Relaxed surfaces of RbNbO3 (C2/m)

Miller indices refer to the conventional cell with roughly a = 9.6 Å, b = 8.5 Å, c = 8.2 Å, beta = 94.8°. A slab's termination, or an adsorbate's site, needn't be the most stable one. Unless it was free, the lattice is the bulk crystal's, which may come from another functional.

A (110) slab (8 Nb, 24 O and 8 Rb atoms), relaxed in r2SCAN:
40
Lattice="6.4334 0 0 -0.5624 8.1275 0 0 0 28.0271" pbc="T T F"
O 2.511 2.505 8.003
Rb 5.949 1.769 8.511
O 3.451 5.254 8.682
Rb 1.931 7.662 8.726
O 5.64 7.043 8.855
O 0.555 4.463 9.099
Nb 2.436 3.621 9.376
Nb 5.266 5.367 9.404
O 4.33 3.341 10.08
O 1.687 2.077 10.495
O 5.063 5.65 11.217
O 2.446 4.354 11.535
Nb 4.234 3.88 12.133
O 6.083 3.086 12.235
Rb 4.298 8.049 12.327
Nb 1.432 2.355 12.392
O 3.465 2.242 12.732
O 1.077 0.685 12.948
Rb 0.744 5.93 12.961
O 4.382 4.815 13.76
O 1.489 3.313 14.267
Rb 5.127 2.198 15.066
O 4.794 7.442 15.079
O 2.407 5.886 15.295
Nb 4.439 5.773 15.635
Rb 1.573 0.078 15.7
O -0.212 5.042 15.792
Nb 1.637 4.247 15.894
O 3.425 3.774 16.493
O 0.808 2.478 16.81
O 4.184 6.051 17.532
O 1.541 4.787 17.947
Nb 0.605 2.761 18.623
Nb 3.435 4.506 18.651
O 5.316 3.665 18.928
O 0.231 1.085 19.172
Rb 3.94 0.466 19.302
O 2.42 2.874 19.345
Rb -0.078 6.359 19.516
O 3.36 5.623 20.024

A (110) slab with H added as an adsorbate (1 H, 8 Nb, 24 O and 8 Rb atoms, net moment 1 μB), relaxed in r2SCAN with the first 20 atoms held:
41
Lattice="6.4334 0 0 -0.5624 8.1275 0 0 0 28.0271" pbc="T T F"
O 2.511 2.505 6.753
Rb 5.949 1.769 7.261
O 3.451 5.254 7.432
Rb 1.931 7.662 7.476
O 5.64 7.043 7.605
O 0.555 4.463 7.849
Nb 2.436 3.621 8.126
Nb 5.266 5.367 8.154
O 4.33 3.341 8.83
O 1.687 2.077 9.245
O 5.063 5.65 9.967
O 2.446 4.354 10.285
Nb 4.234 3.88 10.883
O 6.083 3.086 10.985
Nb 1.432 2.355 11.142
Rb 4.298 8.049 11.077
O 3.465 2.242 11.482
O 1.077 0.685 11.698
Rb 0.744 5.93 11.711
O 4.382 4.815 12.51
O 1.479 3.241 13.045
Rb 5.154 2.176 13.768
O 4.799 7.459 13.849
O 2.385 5.8 14.149
Rb 1.673 0.121 14.348
Nb 4.405 5.788 14.335
O -0.224 4.954 14.546
Nb 1.495 4.21 14.676
O 3.479 3.635 15.346
O 0.843 2.372 15.593
O 4.201 5.937 16.335
O 1.543 4.634 16.729
Nb 3.539 4.288 17.162
Nb 0.681 2.661 17.416
O 5.38 3.526 17.699
Rb 4.008 0.384 18.004
O 0.348 0.978 17.997
O 2.503 2.818 18.161
Rb -0.059 6.281 18.157
O 3.408 5.577 18.807
H 3.172 5.064 19.587

A (110) slab with H added as an adsorbate (1 H, 8 Nb, 24 O and 8 Rb atoms, net moment 1 μB), relaxed in HSE06+D4 with the first 20 atoms held:
41
Lattice="6.4334 0 0 -0.5624 8.1275 0 0 0 28.0271" pbc="T T F"
O 2.511 2.505 6.753
Rb 5.949 1.769 7.261
O 3.451 5.254 7.432
Rb 1.931 7.662 7.476
O 5.64 7.043 7.605
O 0.555 4.463 7.849
Nb 2.436 3.621 8.126
Nb 5.266 5.367 8.154
O 4.33 3.341 8.83
O 1.687 2.077 9.245
O 5.063 5.65 9.967
O 2.446 4.354 10.285
Nb 4.234 3.88 10.883
O 6.083 3.086 10.985
Nb 1.432 2.355 11.142
Rb 4.298 8.049 11.077
O 3.465 2.242 11.482
O 1.077 0.685 11.698
Rb 0.744 5.93 11.711
O 4.382 4.815 12.51
O 1.5 3.307 12.991
Rb 5.083 2.155 13.785
O 4.749 7.432 13.826
O 2.403 5.818 14.097
Rb 1.551 0.027 14.439
Nb 4.376 5.785 14.374
O -0.216 4.997 14.452
Nb 1.485 4.221 14.634
O 3.463 3.703 15.27
O 0.83 2.416 15.456
O 4.278 5.98 16.234
O 1.493 4.627 16.619
Nb 3.47 4.222 17.136
Nb 0.632 2.614 17.302
O 5.423 3.481 17.662
O 0.305 0.901 17.755
Rb 3.985 0.358 17.924
O 2.411 2.763 18.088
Rb -0.092 6.211 18.127
O 3.384 5.529 18.742
H 3.241 5.042 19.556

A (110) slab (8 Nb, 24 O and 8 Rb atoms), relaxed in HSE06+D4 with the first 20 atoms held:
40
Lattice="6.4334 0 0 -0.5624 8.1275 0 0 0 28.0271" pbc="T T F"
O 2.511 2.505 6.753
Rb 5.949 1.769 7.261
O 3.451 5.254 7.432
Rb 1.931 7.662 7.476
O 5.64 7.043 7.605
O 0.555 4.463 7.849
Nb 2.436 3.621 8.126
Nb 5.266 5.367 8.154
O 4.33 3.341 8.83
O 1.687 2.077 9.245
O 5.063 5.65 9.967
O 2.446 4.354 10.285
Nb 4.234 3.88 10.883
O 6.083 3.086 10.985
Nb 1.432 2.355 11.142
Rb 4.298 8.049 11.077
O 3.465 2.242 11.482
O 1.077 0.685 11.698
Rb 0.744 5.93 11.711
O 4.382 4.815 12.51
O 1.489 3.331 12.981
Rb 5.092 2.158 13.812
O 4.77 7.402 13.847
O 2.401 5.867 14.041
Rb 1.548 0.033 14.45
Nb 4.432 5.735 14.373
O -0.211 5.028 14.52
Nb 1.623 4.241 14.609
O 3.416 3.758 15.184
O 0.809 2.454 15.479
O 4.184 5.982 16.262
O 1.542 4.711 16.655
Nb 0.617 2.703 17.283
Nb 3.452 4.412 17.335
O 5.328 3.589 17.591
O 0.242 1.031 17.801
Rb 3.962 0.384 17.973
O 2.438 2.779 17.981
Rb -0.071 6.29 18.194
O 3.366 5.489 18.718

A (110) slab with H added as an adsorbate (1 H, 8 Nb, 24 O and 8 Rb atoms, net moment 1 μB), relaxed in HSE06+D4 with the first 20 atoms held:
41
Lattice="6.4334 0 0 -0.5624 8.1275 0 0 0 28.0271" pbc="T T F"
O 2.511 2.505 6.753
Rb 5.949 1.769 7.261
O 3.451 5.254 7.432
Rb 1.931 7.662 7.476
O 5.64 7.043 7.605
O 0.555 4.463 7.849
Nb 2.436 3.621 8.126
Nb 5.266 5.367 8.154
O 4.33 3.341 8.83
O 1.687 2.077 9.245
O 5.063 5.65 9.967
O 2.446 4.354 10.285
Nb 4.234 3.88 10.883
O 6.083 3.086 10.985
Nb 1.432 2.355 11.142
Rb 4.298 8.049 11.077
O 3.465 2.242 11.482
O 1.077 0.685 11.698
Rb 0.744 5.93 11.711
O 4.382 4.815 12.51
O 1.478 3.255 13.016
Rb 5.13 2.158 13.771
O 4.783 7.445 13.869
O 2.36 5.785 14.151
Rb 1.654 0.095 14.346
Nb 4.393 5.774 14.315
O -0.225 4.926 14.547
Nb 1.478 4.213 14.646
O 3.464 3.626 15.316
O 0.843 2.362 15.549
O 4.162 5.897 16.368
O 1.545 4.602 16.696
Nb 3.544 4.267 17.113
Nb 0.68 2.642 17.354
O 5.362 3.505 17.626
O 0.318 0.977 17.92
Rb 4 0.346 17.983
O 2.489 2.766 18.075
Rb -0.045 6.265 18.101
O 3.371 5.479 18.802
H 3.147 4.949 19.568
